Relaxed crystal structures

MgRuO4 (Cmmm), relaxed in r2SCAN:
{"group": "Cmmm", "cell": {"a": 6.388, "b": 6.542, "c": 3.071}, "sites": [["Ru", "2a", 0, 0, 0], ["Mg", "2c", 0.5, 0, 0.5], ["O", "4g", 0.2799, 0, 0], ["O", "4j", 0, 0.1907, 0.5]]}
